Relaxed surfaces of BaPtPdTlIn (P4/nmm)

Miller indices refer to the conventional cell with roughly a = 4.8 Å, c = 10.9 Å. A slab's termination, or an adsorbate's site, needn't be the most stable one. Unless it was free, the lattice is the bulk crystal's, which may come from another functional.

A (112) slab (6 Ba, 6 In, 6 Pd, 6 Pt and 6 Tl atoms), relaxed in RPBE with the first 10 atoms held:
30
Lattice="7.0356 0 0 0 13.0153 0 0 0 23.3546" pbc="T T F"
In 3.518 9.292 10.86
Pd 3.518 3.029 11.017
Ba 0 10.388 11.564
Tl 1.759 0.803 11.677
Tl 5.277 0.803 11.677
Pt 1.759 7.311 11.677
Pt 5.277 7.311 11.677
Ba 0 4.233 11.791
Pd 3.518 11.592 12.338
In 3.518 5.329 12.495
In 0 10.782 7.947
Pd 0 4.84 8.64
Pt 2.119 9.188 8.55
Pt 4.916 9.188 8.55
Tl 1.687 2.545 8.666
Tl 5.349 2.545 8.666
Ba 3.518 12.183 8.723
Ba 3.518 6.105 8.951
Pd 0 0.204 9.329
In 0 7.493 9.383
Pd 0 1.402 14.026
In 0 7.128 13.971
Ba 3.518 8.516 14.404
Ba 3.518 2.438 14.631
Pd 0 9.781 14.714
Tl 1.687 12.077 14.689
Tl 5.349 12.077 14.689
Pt 2.119 5.433 14.804
Pt 4.916 5.433 14.804
In 0 3.839 15.408

A (112) slab with O added as an adsorbate (6 Ba, 6 In, 1 O, 6 Pd, 6 Pt and 6 Tl atoms), relaxed in RPBE with the first 18 atoms held:
31
Lattice="7.0356 0 0 0 13.0153 0 0 0 23.3546" pbc="T T F"
In 0 10.782 6.697
Pt 2.119 9.188 7.3
Pt 4.916 9.188 7.3
Tl 1.687 2.545 7.416
Tl 5.349 2.545 7.416
Pd 0 4.84 7.39
Ba 3.518 12.183 7.473
Ba 3.518 6.105 7.701
Pd 0 0.204 8.079
In 0 7.493 8.133
In 3.518 9.292 9.61
Pd 3.518 3.029 9.767
Ba 0 10.388 10.314
Tl 1.759 0.803 10.427
Tl 5.277 0.803 10.427
Pt 1.759 7.311 10.427
Pt 5.277 7.311 10.427
Ba 0 4.233 10.541
In 3.546 5.348 11.094
Pd 3.433 11.599 11.058
Pd 6.947 1.202 12.633
In 6.976 7.376 12.623
O 0.809 3.106 12.931
Ba 3.509 8.72 13.209
Pt 2.159 5.974 13.342
Pt 4.88 5.7 13.423
Tl 5.206 12.129 13.379
Ba 3.153 2.709 13.475
Pd 6.95 9.922 13.54
Tl 1.663 12.117 13.5
In 0.069 4.594 14.453

A (112) slab with O added as an adsorbate (6 Ba, 6 In, 1 O, 6 Pd, 6 Pt and 6 Tl atoms), relaxed in RPBE with the first 18 atoms held:
31
Lattice="7.0356 0 0 0 13.0153 0 0 0 23.3546" pbc="T T F"
In 0 10.782 6.697
Pt 2.119 9.188 7.3
Pt 4.916 9.188 7.3
Tl 1.687 2.545 7.416
Tl 5.349 2.545 7.416
Pd 0 4.84 7.39
Ba 3.518 12.183 7.473
Ba 3.518 6.105 7.701
Pd 0 0.204 8.079
In 0 7.493 8.133
In 3.518 9.292 9.61
Pd 3.518 3.029 9.767
Ba 0 10.388 10.314
Tl 1.759 0.803 10.427
Tl 5.277 0.803 10.427
Pt 1.759 7.311 10.427
Pt 5.277 7.311 10.427
Ba 0 4.233 10.541
Pd 3.519 11.618 10.989
In 3.518 5.313 11.126
Pd -0.001 1.468 12.713
In 7.035 7.186 12.722
Ba 3.514 8.477 13.172
Pt 2.115 5.481 13.431
Pt 4.918 5.483 13.433
Pd 0.006 9.801 13.398
Tl 1.731 12.049 13.37
Tl 5.31 12.046 13.373
Ba 3.519 2.359 13.715
In 7.035 3.92 14.13
O 3.521 0.048 14.387

A (112) slab with O added as an adsorbate (6 Ba, 6 In, 1 O, 6 Pd, 6 Pt and 6 Tl atoms), relaxed in RPBE with the first 18 atoms held:
31
Lattice="7.0356 0 0 0 13.0153 0 0 0 23.3546" pbc="T T F"
In 0 10.782 6.697
Pt 2.119 9.188 7.3
Pt 4.916 9.188 7.3
Tl 1.687 2.545 7.416
Tl 5.349 2.545 7.416
Pd 0 4.84 7.39
Ba 3.518 12.183 7.473
Ba 3.518 6.105 7.701
Pd 0 0.204 8.079
In 0 7.493 8.133
In 3.518 9.292 9.61
Pd 3.518 3.029 9.767
Ba 0 10.388 10.314
Tl 1.759 0.803 10.427
Tl 5.277 0.803 10.427
Pt 1.759 7.311 10.427
Pt 5.277 7.311 10.427
Ba 0 4.233 10.541
In 3.554 5.31 11.137
Pd 3.518 11.604 11.061
In 7.029 7.673 12.553
Pd 7.033 1.215 12.703
Pt 5.522 5.485 12.998
Pt 1.655 5.641 12.98
Ba 3.516 8.359 13.181
Pd 7.032 10.124 13.536
Tl 1.825 12.212 13.541
Tl 5.161 12.163 13.487
Ba 3.393 2.692 13.598
In 6.824 3.47 14.271
O 1.772 4.236 14.507

A (112) slab with CO added as an adsorbate (6 Ba, 1 C, 6 In, 1 O, 6 Pd, 6 Pt and 6 Tl atoms), relaxed in RPBE with the first 18 atoms held:
32
Lattice="7.0356 0 0 0 13.0153 0 0 0 23.3546" pbc="T T F"
In 0 10.782 6.697
Pt 2.119 9.188 7.3
Pt 4.916 9.188 7.3
Tl 1.687 2.545 7.416
Tl 5.349 2.545 7.416
Pd 0 4.84 7.39
Ba 3.518 12.183 7.473
Ba 3.518 6.105 7.701
Pd 0 0.204 8.079
In 0 7.493 8.133
In 3.518 9.292 9.61
Pd 3.518 3.029 9.767
Ba 0 10.388 10.314
Tl 1.759 0.803 10.427
Tl 5.277 0.803 10.427
Pt 1.759 7.311 10.427
Pt 5.277 7.311 10.427
Ba 0 4.233 10.541
In 3.518 5.354 11.131
Pd 3.518 11.608 11.074
Pd 0 1.487 12.75
In 0 7.222 12.705
Ba 3.518 8.705 13.12
Ba 3.518 2.464 13.325
Pd 0 9.877 13.437
Pt 2.121 5.582 13.535
Pt 4.914 5.582 13.535
Tl 1.68 12.179 13.457
Tl 5.356 12.179 13.457
In 0 3.945 14.035
C 3.518 5.587 15.013
O 3.518 5.611 16.207

A (112) slab with CO added as an adsorbate (6 Ba, 1 C, 6 In, 1 O, 6 Pd, 6 Pt and 6 Tl atoms), relaxed in RPBE with the first 18 atoms held:
32
Lattice="7.0356 0 0 0 13.0153 0 0 0 23.3546" pbc="T T F"
In 0 10.782 6.697
Pt 2.119 9.188 7.3
Pt 4.916 9.188 7.3
Tl 1.687 2.545 7.416
Tl 5.349 2.545 7.416
Pd 0 4.84 7.39
Ba 3.518 12.183 7.473
Ba 3.518 6.105 7.701
Pd 0 0.204 8.079
In 0 7.493 8.133
In 3.518 9.292 9.61
Pd 3.518 3.029 9.767
Ba 0 10.388 10.314
Tl 1.759 0.803 10.427
Tl 5.277 0.803 10.427
Pt 1.759 7.311 10.427
Pt 5.277 7.311 10.427
Ba 0 4.233 10.541
Pd 3.554 11.599 11.098
In 3.41 5.315 11.227
In 0.199 7.226 12.695
Pd 0.083 1.422 12.759
Ba 3.712 8.607 13.12
Pt 5.237 5.46 13.245
Ba 3.713 2.444 13.376
Tl 5.467 12.116 13.446
Pd 0.149 9.861 13.452
Tl 1.813 12.17 13.518
Pt 2.495 5.547 13.918
In 0.265 3.894 14.015
C 2.428 6.05 15.73
O 2.438 6.297 16.871

A (112) slab (6 Ba, 6 In, 6 Pd, 6 Pt and 6 Tl atoms), relaxed in RPBE with the first 18 atoms held:
30
Lattice="7.0356 0 0 0 13.0153 0 0 0 23.3546" pbc="T T F"
In 0 10.782 6.697
Pt 2.119 9.188 7.3
Pt 4.916 9.188 7.3
Tl 1.687 2.545 7.416
Tl 5.349 2.545 7.416
Pd 0 4.84 7.39
Ba 3.518 12.183 7.473
Ba 3.518 6.105 7.701
Pd 0 0.204 8.079
In 0 7.493 8.133
In 3.518 9.292 9.61
Pd 3.518 3.029 9.767
Ba 0 10.388 10.314
Tl 1.759 0.803 10.427
Tl 5.277 0.803 10.427
Pt 1.759 7.311 10.427
Pt 5.277 7.311 10.427
Ba 0 4.233 10.541
In 3.518 5.337 11.104
Pd 3.518 11.593 11.088
In 0 7.168 12.725
Pd 0 1.455 12.783
Ba 3.518 8.516 13.151
Ba 3.518 2.46 13.351
Pt 2.12 5.451 13.433
Pt 4.915 5.451 13.433
Pd 0 9.83 13.411
Tl 1.685 12.134 13.456
Tl 5.351 12.134 13.456
In 0 3.903 14.142
